Relaxed structures: Fm-3m TiC(100) on I-4 ZnGa2Te4(100)

8 cells of TiC(100) on 1 of ZnGa2Te4(100), with [011] along [010]; the film is strained by −2.3% and −3.4% in the plane and +1.5% along its normal. The learned potential PET-MAD placed the film on the substrate, for up to three pairs of terminations. DFT then relaxed up to 6 Å on each side of the interface, with the rest of the substrate held and the rest of the film rigid, and the same atoms of each slab alone.

The interface (48 C, 16 Ga, 32 Te, 48 Ti and 8 Zn atoms), relaxed in r2SCAN+rVV10:
152
Lattice="5.9775 0 0 0 11.8225 0 0 0 51.2" pbc="T T F"
Te 4.536 7.309 6.515
Te 1.435 10.416 6.603
Ga 5.94 8.798 8.022
Zn 3.367 6.391 8.538
Ga 2.614 11.374 8.605
Te 1.415 1.615 9.608
Te 4.578 4.334 9.629
Te 1.5 7.566 9.869
Te 4.485 10.184 9.866
Ga 3.004 2.971 11.248
Ga 0.007 5.898 11.24
Zn 0.006 0.038 11.252
Te 4.397 7.489 12.639
Te 1.596 10.245 12.655
Te 4.569 1.577 12.842
Te 1.393 4.334 12.826
Ga 2.989 0 14.235
Zn 2.989 5.911 14.235
Ga 0 8.867 14.235
Te 1.409 1.577 15.628
Te 4.585 4.334 15.644
Te 1.58 7.489 15.831
Te 4.381 10.245 15.815
Zn 0 0 17.224
Ga 2.989 2.956 17.224
Ga 0 5.911 17.224
Te 4.397 7.489 18.616
Te 1.596 10.245 18.632
Te 4.569 1.577 18.82
Te 1.393 4.334 18.804
Ga 2.989 0 20.213
Zn 2.989 5.911 20.213
Ga 0 8.867 20.213
Te 1.409 1.577 21.605
Te 4.585 4.334 21.621
Te 1.58 7.489 21.809
Te 4.381 10.245 21.793
Zn 0 0 23.201
Ga 2.989 2.956 23.201
Ga 0 5.911 23.201
Te 4.397 7.489 24.594
Te 1.596 10.245 24.61
Te 4.569 1.577 24.797
Te 1.393 4.334 24.782
Zn 2.945 5.98 26.173
Ga 5.963 8.887 26.185
Ga 2.993 11.796 26.191
Te 1.488 1.67 27.482
Te 4.445 4.313 27.539
Te 1.568 7.555 27.849
Te 4.409 10.246 27.809
Ga 0.339 5.48 28.793
Zn 5.702 0.47 28.883
Ga 3.024 2.874 29.33
Te 4.209 1.159 30.798
Te 1.368 4.278 30.753
C 2.878 0.315 33.735
C 5.885 0.315 33.707
C 2.889 3.279 33.693
C 5.875 3.28 33.732
C 2.892 6.242 33.718
C 5.874 6.239 33.692
C 2.888 9.19 33.696
C 5.876 9.19 33.7
Ti 1.394 1.799 33.832
Ti 4.389 1.804 33.778
Ti 1.397 4.76 33.8
Ti 4.385 4.762 33.826
Ti 1.396 7.716 33.82
Ti 4.383 7.714 33.822
Ti 1.395 10.669 33.83
Ti 4.382 10.665 33.825
C 1.394 1.803 35.927
C 4.382 1.802 35.929
C 1.395 4.759 35.929
C 4.382 4.758 35.924
C 1.393 7.714 35.925
C 4.383 7.714 35.928
C 1.393 10.667 35.932
C 4.383 10.669 35.927
Ti 2.891 0.328 35.965
Ti 5.872 0.327 35.968
Ti 2.89 3.28 35.965
Ti 5.876 3.28 35.961
Ti 2.887 6.235 35.964
Ti 5.88 6.235 35.968
Ti 2.888 9.191 35.972
Ti 5.877 9.191 35.97
C 2.887 0.325 38.124
C 5.877 0.325 38.121
Ti 1.393 1.803 38.137
Ti 4.383 1.803 38.134
C 2.888 3.281 38.12
C 5.877 3.281 38.124
Ti 1.394 4.757 38.134
Ti 4.383 4.758 38.137
C 2.888 6.236 38.123
C 5.877 6.236 38.119
Ti 1.394 7.713 38.138
Ti 4.382 7.713 38.136
C 2.888 9.191 38.12
C 5.876 9.191 38.122
Ti 1.393 10.671 38.135
Ti 4.382 10.67 38.138
Ti 2.887 0.326 40.314
Ti 5.876 0.326 40.314
C 1.394 1.801 40.328
C 4.383 1.801 40.328
Ti 2.887 3.281 40.314
Ti 5.876 3.281 40.314
C 1.394 4.757 40.328
C 4.383 4.757 40.328
Ti 2.887 6.237 40.314
Ti 5.876 6.237 40.314
C 1.394 7.713 40.328
C 4.383 7.713 40.328
Ti 2.887 9.193 40.314
Ti 5.876 9.193 40.314
C 1.394 10.668 40.328
C 4.383 10.668 40.328
C 2.887 0.324 42.508
C 5.876 0.324 42.508
Ti 1.394 1.804 42.484
Ti 4.383 1.804 42.484
C 2.887 3.279 42.508
C 5.876 3.279 42.508
Ti 1.394 4.76 42.484
Ti 4.383 4.76 42.484
C 2.887 6.235 42.508
C 5.876 6.235 42.508
Ti 1.394 7.715 42.484
Ti 4.383 7.715 42.484
C 2.887 9.191 42.508
C 5.876 9.191 42.508
Ti 1.394 10.671 42.484
Ti 4.383 10.671 42.484
Ti 2.888 0.325 44.607
Ti 5.877 0.325 44.607
Ti 2.888 3.281 44.607
Ti 5.877 3.281 44.607
Ti 2.888 6.236 44.607
Ti 5.877 6.236 44.607
Ti 2.888 9.192 44.607
Ti 5.877 9.192 44.607
C 1.394 1.803 44.721
C 4.383 1.803 44.721
C 1.394 4.758 44.721
C 4.383 4.758 44.721
C 1.394 7.714 44.721
C 4.383 7.714 44.721
C 1.394 10.67 44.721
C 4.383 10.67 44.721

The strained slab of Fm-3m TiC(100) alone (48 C and 48 Ti atoms), relaxed in r2SCAN+rVV10:
96
Lattice="5.9775 0 0 0 11.8225 0 0 0 24" pbc="T T F"
C 2.886 0.327 6.483
C 5.875 0.327 6.483
C 2.886 3.282 6.483
C 5.875 3.282 6.483
C 2.886 6.238 6.483
C 5.875 6.238 6.483
C 2.886 9.194 6.483
C 5.875 9.194 6.483
Ti 1.392 1.804 6.597
Ti 4.381 1.805 6.597
Ti 1.392 4.76 6.597
Ti 4.381 4.76 6.597
Ti 1.392 7.716 6.597
Ti 4.381 7.716 6.597
Ti 1.392 10.671 6.597
Ti 4.381 10.671 6.597
Ti 2.886 0.327 8.744
Ti 5.875 0.327 8.744
C 1.392 1.804 8.704
C 4.381 1.804 8.704
Ti 2.886 3.282 8.744
Ti 5.875 3.282 8.744
C 1.392 4.76 8.704
C 4.381 4.76 8.704
Ti 2.886 6.238 8.744
Ti 5.875 6.238 8.744
C 1.392 7.716 8.704
C 4.381 7.716 8.704
Ti 2.886 9.194 8.744
Ti 5.875 9.194 8.744
C 1.392 10.671 8.704
C 4.381 10.671 8.704
C 2.886 0.327 10.896
C 5.875 0.327 10.896
Ti 1.392 1.804 10.913
Ti 4.381 1.804 10.913
C 2.886 3.282 10.896
C 5.875 3.282 10.896
Ti 1.392 4.76 10.913
Ti 4.381 4.76 10.913
C 2.886 6.238 10.896
C 5.875 6.238 10.896
Ti 1.392 7.715 10.913
Ti 4.381 7.715 10.913
C 2.886 9.194 10.896
C 5.875 9.193 10.896
Ti 1.392 10.671 10.913
Ti 4.381 10.671 10.913
Ti 2.886 0.327 13.088
Ti 5.875 0.327 13.088
C 1.393 1.803 13.102
C 4.382 1.803 13.102
Ti 2.886 3.283 13.088
Ti 5.875 3.283 13.088
C 1.393 4.759 13.102
C 4.382 4.759 13.102
Ti 2.886 6.239 13.088
Ti 5.875 6.239 13.088
C 1.393 7.714 13.102
C 4.382 7.714 13.102
Ti 2.886 9.194 13.088
Ti 5.875 9.194 13.088
C 1.393 10.67 13.102
C 4.382 10.67 13.102
C 2.886 0.325 15.282
C 5.875 0.325 15.282
Ti 1.393 1.806 15.259
Ti 4.382 1.806 15.259
C 2.886 3.281 15.282
C 5.875 3.281 15.282
Ti 1.393 4.761 15.259
Ti 4.382 4.761 15.259
C 2.886 6.237 15.282
C 5.875 6.237 15.282
Ti 1.393 7.717 15.259
Ti 4.382 7.717 15.259
C 2.886 9.192 15.282
C 5.875 9.192 15.282
Ti 1.393 10.672 15.259
Ti 4.382 10.672 15.259
Ti 2.887 0.327 17.381
Ti 5.875 0.327 17.381
Ti 2.887 3.282 17.381
Ti 5.875 3.282 17.381
Ti 2.887 6.238 17.381
Ti 5.875 6.238 17.381
Ti 2.887 9.194 17.381
Ti 5.875 9.194 17.381
C 1.393 1.804 17.495
C 4.382 1.804 17.495
C 1.393 4.76 17.495
C 4.382 4.76 17.495
C 1.393 7.716 17.495
C 4.382 7.716 17.495
C 1.393 10.671 17.495
C 4.382 10.671 17.495
